Relaxed structures: amorphous Si70N19H11 at 2.304 g/cm³

A learned potential made each cell by melting and quenching, and DFT then relaxed it at 0 K.

A cell of the glass, at a fixed density (H12N20Si75), relaxed in r2SCAN+rVV10:
107
Lattice="12.0017 0 0 0 12.0017 0 0 0 12.0017" pbc="T T T"
Si 1.164 1.319 0.191
Si 2.78 4.816 0.342
Si 5.005 5.973 0.28
Si 4.498 10.167 0.31
N 1.315 5.847 0.418
Si 8.249 10.209 0.353
Si 8.921 6.131 0.498
H 6.842 10.666 0.616
N 10.601 6.528 0.665
Si 6.444 2.05 0.755
Si 5.487 8.126 1.254
Si 6.633 4.354 1.428
Si 7.856 8.051 1.389
Si 9.778 11.557 1.436
N 8.406 4.789 1.476
Si 11.902 5.821 1.52
Si 11.438 9.927 1.614
H 9.615 2.481 1.677
Si 2.549 1.672 2.049
Si 4.115 11.748 2.126
Si 9.611 3.819 2.308
N 11.285 4.398 2.338
Si 3.041 3.946 2.524
Si 6.248 0.708 2.747
N 0.279 6.957 2.784
H 2.943 7.079 3.188
Si 11.203 8.216 3.345
Si 8.543 0.114 3.371
Si 5.274 4.02 3.438
Si 0.481 11.061 3.439
N 1.77 4.75 3.498
Si 8.829 7.974 3.56
Si 5.32 8.326 3.591
Si 1.67 6.488 3.659
Si 2.756 10.707 3.718
H 5.099 6.75 3.786
Si 1.207 1.259 3.87
N 9.141 3.592 3.923
Si 0.192 4.099 3.85
H 6.7 8.553 4.12
N 0.237 2.535 4.529
Si 8.949 10.162 4.641
Si 5.736 2.006 4.671
Si 8.829 2.077 4.799
Si 5.633 5.752 4.948
Si 3.961 9.388 5.08
N 11.406 4.98 5.161
Si 11.297 10.01 5.189
Si 7.812 6.6 5.292
N 1.335 6.993 5.262
Si 2.499 0.263 5.446
Si 9.824 4.267 5.362
N 7.268 2.12 5.514
N 9.958 2.636 6.072
N 8.81 5.406 6.127
Si 2.632 7.812 6.11
Si 11.624 2.143 6.203
Si 0.099 6.211 6.175
Si 5.252 10.937 6.403
Si 4.386 1.177 6.46
H 7.229 2.453 6.475
Si 7.515 10.218 6.52
Si 0.383 11.924 6.482
Si 4.178 6.262 6.756
N 10.781 7.182 6.783
Si 7.305 7.958 7.206
Si 11.357 8.785 7.201
Si 9.567 6.175 7.496
H 9.16 0.767 7.599
N 0.332 2.927 7.639
N 0.741 5.644 7.686
H 6.384 4.303 7.837
Si 1.564 8.589 7.974
Si 8.61 11.483 8.118
Si 3.307 4.643 8.248
N 8.399 7.098 8.304
Si 5.201 7.805 8.298
Si 1.964 2.538 8.375
Si 11.854 4.388 8.425
N 10.218 4.932 8.523
Si 4.691 10.131 8.516
Si 1.245 0.202 8.645
Si 1.768 6.447 8.896
Si 10.27 10.073 8.876
Si 5.478 4.321 9.034
Si 2.506 10.286 9.148
H 8.31 3.469 9.563
H 6.644 2.424 9.683
N 5.703 2.804 9.816
H 0.339 4.27 9.826
Si 9.375 4.42 9.957
Si 7.997 7.09 9.995
Si 5.763 6.437 10.109
Si 11.533 11.584 10.153
Si 7.571 11.802 10.157
Si 5.317 11.434 10.417
Si 9.271 8.97 10.663
Si 2.532 2.753 10.838
H 10.349 3.717 10.823
N 8.742 5.754 10.816
Si 4.801 1.794 10.915
Si 1.232 7.178 11.203
Si 2.475 9.368 11.34
Si 8.355 1.415 11.473
Si 10.678 1.031 11.811
Si 11.083 8.056 11.914
Si 0.868 10.93 11.966

A cell of the glass, at a fixed density (H12N20Si74), relaxed in r2SCAN+rVV10:
106
Lattice="11.9547 0 0 0 11.9547 0 0 0 11.9547" pbc="T T T"
Si 8.425 8.139 0.186
Si 1.437 2.483 0.532
Si 6.381 7.087 0.482
Si 5.672 1.546 0.563
Si 10.567 5.102 0.858
Si 1.291 0.158 1.067
Si 4.059 4.796 1.106
Si 3.669 2.519 1.361
Si 6.22 11.406 1.373
Si 7.184 3.057 1.638
Si 11.109 11.152 1.576
Si 9.939 7.194 1.719
Si 4.438 9.876 1.791
Si 2.253 7.99 1.94
Si 0.434 4.036 2.102
Si 2.247 5.662 2.305
Si 2.874 11.447 2.74
Si 5.656 4.684 2.812
Si 6.515 6.859 2.802
Si 10.7 9.078 2.903
Si 8.336 1.844 3.293
Si 6.836 0.094 3.46
Si 3.894 1.619 3.494
Si 10.499 0.533 3.567
Si 8.61 7.525 3.574
Si 5.466 8.766 3.568
N 9.092 9.245 3.615
H 9.45 4.69 3.717
N 11.853 3.623 3.765
H 11.382 6.21 3.771
Si 1.425 8.915 3.902
N 1.917 10.597 3.929
Si 3.712 5.197 4.206
N 0.2 0.9 4.288
Si 10.811 4.94 4.265
N 11.674 8.834 4.331
Si 6.175 2.151 4.494
H 4.506 8.204 4.791
H 8.921 6.901 4.9
Si 0.149 2.449 5.02
Si 8.882 10.201 5.042
Si 6.573 10.305 4.978
N 9.771 11.73 4.974
Si 1.121 11.591 5.098
Si 3.303 3.118 5.222
N 2.07 7.939 5.196
Si 3.54 7.157 5.584
H 1.323 7.607 5.809
N 10.86 5.011 5.978
N 10.764 2.316 6.146
N 1.591 2.97 6.078
Si 11.343 9.15 6.08
N 0.353 10.54 6.21
N 2.132 0.205 6.334
H 6.386 6.099 6.285
Si 9.743 0.891 6.352
H 8.365 1.452 6.368
H 10.896 5.953 6.365
N 9.649 9.467 6.424
H 1.355 5.597 6.586
Si 5.544 1.511 6.697
N 3.991 2.372 6.682
H 7.096 8.31 6.789
Si 5.374 11.084 6.793
Si 2.479 1.632 7.067
Si 10.514 3.759 7.12
H 7.443 3.708 7.175
Si 1.3 4.328 7.33
Si 6.454 7.108 7.397
Si 1.475 10.745 7.536
N 9.982 0.028 7.839
Si 4.189 7.598 7.85
Si 9.316 10.335 7.922
Si 3.68 10.027 8.005
N 11.854 3.878 8.236
Si 8.504 4.053 8.169
Si 0.423 8.691 8.398
Si 7.032 10.827 8.421
N 2.514 4.403 8.527
N 2.068 1.624 8.723
Si 6.851 1.244 8.776
Si 7.873 6.152 9.011
Si 0.972 0.288 9.263
Si 3.145 5.895 9.268
Si 10.466 0.714 9.414
Si 2.553 3.019 9.608
Si 10.502 9.334 9.652
Si 8.699 2.386 9.812
Si 11.847 3.915 10.011
Si 1.31 7.204 10.041
Si 4.124 11.352 10.088
N 4.157 3.011 10.168
Si 9.49 7.339 10.2
Si 5.103 1.536 10.275
Si 6.057 10.049 10.414
H 10.775 3.037 10.52
N 1.331 3.223 10.836
Si 4.596 4.622 10.769
Si 11.375 6.02 10.803
Si 6.828 5.319 10.946
Si 2.017 11.019 11.092
Si 10.029 11.095 11.259
Si 2.285 8.648 11.604
Si 4.687 8.591 11.724
Si 8.51 3.879 11.844
Si 7.843 10.422 11.917

A cell of the glass, at a fixed density (H11N21Si75), relaxed in r2SCAN+rVV10:
107
Lattice="12.0233 0 0 0 12.0233 0 0 0 12.0233" pbc="T T T"
Si 9.317 1.033 0.112
Si 5.859 7.073 0.106
Si 8.294 3.098 0.337
N 2.553 11.935 0.323
N 11.593 3.717 0.382
Si 11.452 7.312 0.669
Si 11.925 2.087 0.833
Si 6.055 2.612 0.911
Si 7.798 11.471 0.888
Si 4.173 8.518 0.967
H 4.699 9.897 1.117
N 10.593 1.065 1.359
Si 9.343 9.873 1.429
Si 11.149 5.058 1.481
Si 11.157 11.41 1.543
Si 2.501 0.784 1.798
Si 6.833 5.944 1.903
H 3.783 1.473 2.047
N 1.186 1.949 1.996
Si 8.862 4.649 2.014
Si 6.819 0.792 2.505
Si 0.648 8.444 2.522
Si 5.372 4.221 2.645
Si 2.937 7.757 2.881
H 4.641 10.48 3.043
Si 3.224 5.371 3.142
Si 0.652 10.768 3.09
N 2.164 11.685 3.051
Si 0.771 4.945 3.166
Si 1.016 2.721 3.511
Si 8.935 8.848 3.519
H 11.418 2.185 3.941
Si 7.414 7.073 3.85
Si 5.4 11.435 3.868
Si 8.407 4.943 4.346
Si 11.059 8.128 4.262
Si 8.365 0.821 4.422
Si 2.556 0.388 4.532
N 4.245 0.366 4.741
N 2.075 2.067 4.664
Si 6.444 3.856 5.014
Si 11.808 6.052 4.953
Si 8.086 10.572 5.008
Si 10.667 1.311 5.067
N 6.305 10.588 5.1
Si 3.481 8.097 5.168
Si 0.014 11.365 5.239
Si 3.361 5.083 5.474
Si 6.08 7.419 5.749
N 1.675 11.628 5.786
Si 2.977 2.852 5.994
Si 10.056 4.92 6.018
Si 1.793 6.701 5.986
N 3.741 9.671 5.968
Si 10.944 9.574 6.128
Si 4.662 1.182 6.193
Si 6.968 1.768 6.171
Si 5.463 9.597 6.262
Si 5.396 5.291 6.623
Si 2.66 10.712 6.798
Si 10.771 2.856 6.864
Si 8.063 8.085 7.047
Si 8.961 10.266 7.133
N 3.803 0.104 7.533
N 2.298 2.653 7.604
N 7.558 1.651 7.838
Si 9.423 6.372 7.775
Si 0.826 3.543 8.018
Si 1.354 5.831 8.027
Si 0.095 9.257 8.05
N 5.666 9.928 7.992
N 1.765 9.948 8.066
Si 9.157 2.099 8.5
Si 2.868 1.394 8.629
Si 11.528 7.067 8.712
Si 6.526 8.523 8.729
Si 4.913 11.29 8.724
H 5.403 7.53 8.879
Si 5.77 4.649 9.041
N 1.509 0.514 9.128
Si 6.65 0.881 9.18
Si 7.941 5.648 9.471
Si 1.945 10.874 9.49
H 2.698 8.015 9.57
N 0.409 3.12 9.65
H 7.641 0.064 9.933
Si 10.124 0.451 9.894
Si 0.223 1.406 9.906
Si 2.511 6.578 9.913
Si 11.111 10.206 9.995
N 3.652 10.976 9.952
N 3.799 1.706 10.089
Si 5.404 2.511 10.339
Si 9.141 3.847 10.27
Si 11.506 4.186 10.708
Si 4.493 5.681 10.739
Si 7.654 7.763 10.694
N 0.773 10.44 10.68
Si 0.353 6.413 10.775
Si 3.754 0.228 11.14
N 0.509 1.209 11.548
Si 9.803 8.643 11.526
H 4.009 4.561 11.615
H 5.055 0.213 11.823
H 3.12 8.585 11.935
H 6.819 10.969 11.905
Si 0.853 11.574 11.967

A cell of the glass, at a fixed density (H12N20Si75), relaxed in r2SCAN+rVV10:
107
Lattice="12.0017 0 0 0 12.0017 0 0 0 12.0017" pbc="T T T"
Si 7.783 2.235 0.032
Si 5.799 8.168 0.074
Si 4.336 11.068 0.097
Si 0.003 9.502 0.259
H 0.798 6.433 0.379
N 8.758 0.892 0.544
Si 1.146 3.386 0.641
Si 5.084 2.933 0.857
H 3.211 10.446 0.856
H 2.428 4.068 0.979
Si 1.594 1.097 1.08
Si 4.022 7.072 1.298
H 8.899 8.464 1.31
Si 6.174 10.222 1.347
N 6.734 2.635 1.383
H 4.375 3.856 1.77
Si 9.551 4.929 1.763
N 7.699 10.737 2.039
Si 8.544 0.263 2.158
H 5.878 5.591 2.272
Si 11.71 4.184 2.365
Si 2.025 7.725 2.352
Si 8.615 9.247 2.546
Si 5.299 8.623 2.73
Si 0.531 9.567 2.688
H 2.409 4.887 2.767
Si 10.559 6.849 2.774
H 3.265 11.179 2.787
Si 1.834 11.548 2.933
Si 7.348 3.018 2.954
N 10.028 11.977 3.023
N 8.496 4.332 3.078
H 4.544 1.556 3.175
N 8.195 1.566 3.295
Si 1.314 5.729 3.319
Si 10.453 10.345 3.412
Si 5.829 5.327 3.732
N 6.001 3.597 3.935
Si 3.775 7.435 3.856
Si 7.156 7.963 3.883
Si 9.727 1.303 4.146
Si 4.661 2.496 4.332
H 4.686 11.306 4.333
Si 11.506 2.903 4.355
N 4.342 5.835 4.408
N 7.124 6.289 4.417
N 9.898 6.482 4.38
Si 8.571 5.367 4.511
N 3.053 3.212 4.639
H 10.351 10.307 4.898
H 7.249 10.861 4.909
N 1.74 5.7 5.068
Si 0.334 8.681 5.191
Si 1.82 11.988 5.232
Si 3.24 4.824 5.279
Si 1.679 2.307 5.37
Si 7.01 9.529 5.56
Si 4.097 11.469 5.698
Si 10.437 7.443 5.806
N 8.797 4.523 6.018
Si 10.488 3.969 6.22
Si 1.644 7.042 6.227
Si 9.199 0.99 6.433
Si 5.029 1.499 6.357
Si 0.344 10.611 6.549
Si 8.884 8.973 6.841
N 3.839 4.523 6.896
Si 5.079 9.737 6.879
N 1.819 2.595 7.108
Si 3.628 7.907 7.236
Si 7.124 1.929 7.255
Si 11.338 5.841 7.393
Si 3.512 2.881 7.519
Si 7.828 4.265 7.501
Si 10.09 10.933 7.466
N 1.004 6.23 7.683
Si 4.209 5.811 8.046
Si 10.518 2.311 8.051
Si 0.808 2.198 8.5
Si 6.565 6.093 8.511
Si 7.548 8.376 8.669
Si 1.034 10.152 8.726
N 10.526 5.66 8.923
Si 6.154 10.353 8.913
Si 2.02 5.866 9.11
Si 9.577 4.202 9.203
Si 9.494 0.439 9.268
Si 7.147 0.831 9.322
Si 2.716 8.63 9.335
Si 10.884 9.298 9.299
Si 1.393 0.216 9.622
Si 3.541 2.68 9.919
Si 10.565 7.015 10.061
Si 1.455 3.777 10.214
N 1.946 7.264 10.16
Si 4.631 9.477 10.45
N 6.75 1.993 10.633
Si 5.606 3.489 10.693
Si 6.994 5.486 10.754
Si 8.47 7.893 10.767
Si 0.588 7.412 11.261
Si 9.825 9.733 11.394
Si 9.918 0.069 11.502
Si 8.879 4.238 11.511
N 7.091 7.065 11.608
Si 0.285 11.843 11.638
Si 3.666 1.269 11.923

A cell of the glass, at a fixed density (H12N20Si75), relaxed in r2SCAN+rVV10:
107
Lattice="12.0017 0 0 0 12.0017 0 0 0 12.0017" pbc="T T T"
N 8.454 1.64 0.449
H 10.116 3.685 0.366
Si 5.47 9.319 0.361
N 11.268 1.344 0.478
Si 7.087 2.691 0.898
Si 10.895 9.91 0.934
Si 9.923 2.344 0.967
Si 8.552 6.697 1.105
Si 2.068 0.231 1.444
Si 3.331 2.202 1.45
Si 3.465 8.91 1.47
Si 7.299 8.659 1.645
Si 8.765 10.5 1.615
Si 11.739 0.045 1.799
Si 5.443 1.141 1.781
Si 5.135 5.123 1.917
Si 10.571 7.776 1.996
Si 7.433 4.804 2.112
Si 0.109 5.996 2.158
Si 3.857 6.937 2.559
N 9.771 2.564 2.702
Si 2.728 10.567 2.946
Si 3.388 3.896 3.021
N 5.836 0.5 3.374
Si 2.033 5.805 3.433
Si 10.547 1.198 3.453
Si 8.875 3.822 3.553
Si 0.513 10.774 3.743
Si 6.541 8.912 3.837
Si 10.581 5.323 3.94
Si 9.105 11.401 3.853
Si 6.79 11.228 4.141
Si 10.04 7.614 4.294
H 5.591 2.827 4.487
Si 4.82 7.444 4.541
N 1.112 0.153 4.798
Si 5.432 1.374 4.834
Si 2.761 11.772 5.042
Si 0.216 1.599 5.094
Si 3.083 2.863 5.128
N 3.714 1.222 5.169
N 1.337 2.97 5.245
N 1.729 5.889 5.215
Si 11.655 9.1 5.162
N 3.491 8.159 5.438
Si 7.471 4.099 5.515
N 11.171 4.66 5.479
Si 8.146 8.623 5.502
Si 5.597 5.564 5.719
H 5.236 10.083 5.71
Si 0.818 4.52 5.888
Si 9.712 10.29 5.876
Si 2.108 7.339 6.122
N 8.504 5.311 6.299
N 0.898 8.598 6.29
Si 4.05 9.524 6.346
Si 6.649 0.069 6.413
H 11.506 1.562 6.395
N 2.814 10.718 6.429
H 9.383 2.738 6.75
Si 10.159 5.313 6.718
Si 4.123 4.18 6.828
N 7.255 8.018 6.902
H 10.563 6.706 6.989
Si 7.341 6.262 7.19
Si 1.403 10.021 7.204
Si 6.092 3.052 7.262
H 0.299 10.985 7.34
Si 8.777 11.74 7.514
N 1.002 4.641 7.595
N 2.548 6.934 7.777
N 4.517 8.923 7.896
Si 9.271 1.923 7.998
H 10.331 4.533 7.971
H 10.677 8.367 8.063
Si 6.217 8.754 8.131
Si 2.531 5.267 8.232
Si 5.561 0.997 8.34
H 0.431 1.321 8.26
H 6.736 10.118 8.292
Si 3.152 8.244 8.733
N 1.914 9.466 8.75
Si 11.359 2.039 9.018
Si 7.286 2.483 9.14
Si 0.165 4.197 9.072
Si 7.94 6.866 9.376
Si 10.149 7.886 9.378
N 6.374 7.722 9.524
Si 8.938 11.052 9.881
H 8.018 9.887 10.1
Si 11.049 5.893 10.313
N 3.509 7.822 10.342
Si 1.206 9.899 10.284
Si 4.255 0.915 10.354
Si 2.038 4.478 10.468
Si 10.851 9.784 10.582
Si 5.182 7.513 10.802
Si 0.142 1.313 11.048
Si 7.103 3.918 10.964
Si 8.781 5.547 11.055
Si 2.113 11.984 11.099
Si 3.761 3.134 11.291
Si 5.19 5.105 11.53
Si 2.22 8.153 11.561
Si 8.071 0.039 11.889
Si 0.893 6.082 11.851
Si 5.715 11.706 11.895

A cell of the glass, at a fixed density (H11N21Si75), relaxed in r2SCAN+rVV10:
107
Lattice="12.0233 0 0 0 12.0233 0 0 0 12.0233" pbc="T T T"
Si 9.403 4.004 0.147
N 6.189 4.958 0.289
Si 6.498 3.289 0.426
Si 1.81 3.804 0.632
N 4.836 7.26 0.782
N 8.111 3.253 1.052
Si 3.42 8.203 1.104
N 6.813 9.196 1.17
Si 0.016 7.288 1.303
Si 12.008 9.869 1.314
Si 4.878 0.861 1.383
Si 0.218 2.05 1.383
N 5.236 2.58 1.417
Si 8.527 8.755 1.36
Si 5.272 5.76 1.512
Si 2.797 11.013 1.486
N 4.064 9.806 1.573
Si 7.734 0.302 1.746
Si 10.557 5.477 1.748
Si 3.937 3.807 1.805
Si 9.682 10.695 1.869
H 1.087 1.095 2.112
Si 5.707 10.133 2.15
N 6.095 11.851 2.114
N 3.404 0.461 2.225
N 1.416 10.333 2.288
Si 8.357 2.522 2.621
Si 8.837 6.779 2.589
Si 1.914 7.301 2.723
Si 10.663 2.513 3.082
Si 6.786 6.013 3.341
H 5.839 9.709 3.562
Si 11.597 4.545 3.825
Si 1.655 9.407 3.848
Si 2.96 1.094 3.858
H 4.144 7.276 3.947
Si 3.295 3.466 3.962
Si 1.762 5.331 4.068
Si 9.82 10.891 4.274
Si 7.221 3.931 4.362
Si 10.049 6.201 4.511
Si 10.58 1.049 4.991
Si 0.897 1.38 5.115
Si 11.747 9.801 5.087
Si 6.968 7.543 5.179
Si 4.632 7.691 5.312
Si 5.094 3.631 5.382
Si 8.571 9.222 5.401
Si 11.42 7.591 5.743
Si 3.157 9.472 5.848
Si 3.646 11.807 5.838
Si 8.771 4.812 5.949
Si 1.642 6.891 5.885
Si 0.268 3.505 6.084
Si 10.094 2.852 6.527
Si 4.728 5.634 6.561
N 4.872 0.398 6.96
H 7.506 0.773 6.958
Si 11.679 11.219 6.98
Si 1.658 0.345 7.072
Si 4.688 2.153 7.168
Si 9.729 8.213 7.193
Si 2.704 5.935 7.707
Si 8.359 6.412 7.78
H 5.911 10.174 7.753
N 6.033 2.643 8.164
Si 1.302 4.122 8.191
Si 7.287 1.424 8.275
Si 5.322 11.406 8.337
Si 2.555 2.048 8.4
Si 6.008 6.319 8.394
Si 3.012 9.62 8.438
Si 10.978 9.632 8.611
Si 9.268 2.576 8.709
H 8.579 3.9 8.772
Si 3.881 7.492 9.068
H 8.11 10.391 9.07
N 6.477 0.249 9.321
N 3.937 10.93 9.287
Si 5.685 3.504 9.604
N 6.268 5.115 9.626
H 4.211 3.632 9.732
Si 1.024 9.266 9.692
Si 11.789 4.867 9.918
Si 9.64 6.06 9.883
N 2.936 1.389 9.971
Si 9.207 10.095 10.029
Si 10.695 2.836 10.535
H 2.936 2.126 10.678
Si 3.54 11.955 10.677
Si 6.407 0.819 10.944
N 6.417 2.577 10.88
Si 7.068 5.668 11.036
Si 2.41 7.688 10.962
N 8.694 5.111 11.05
N 7.165 7.376 11.114
Si 8.852 8.031 11.11
H 5.237 9.174 11.068
H 2.117 3.29 11.289
Si 0.768 10.958 11.327
Si 11.415 0.891 11.517
N 4.904 0.341 11.705
Si 1.04 5.886 11.68
Si 9.352 11.753 11.698
N 2.411 11.313 11.837
N 7.753 0.406 11.987
Si 5.988 8.28 11.974
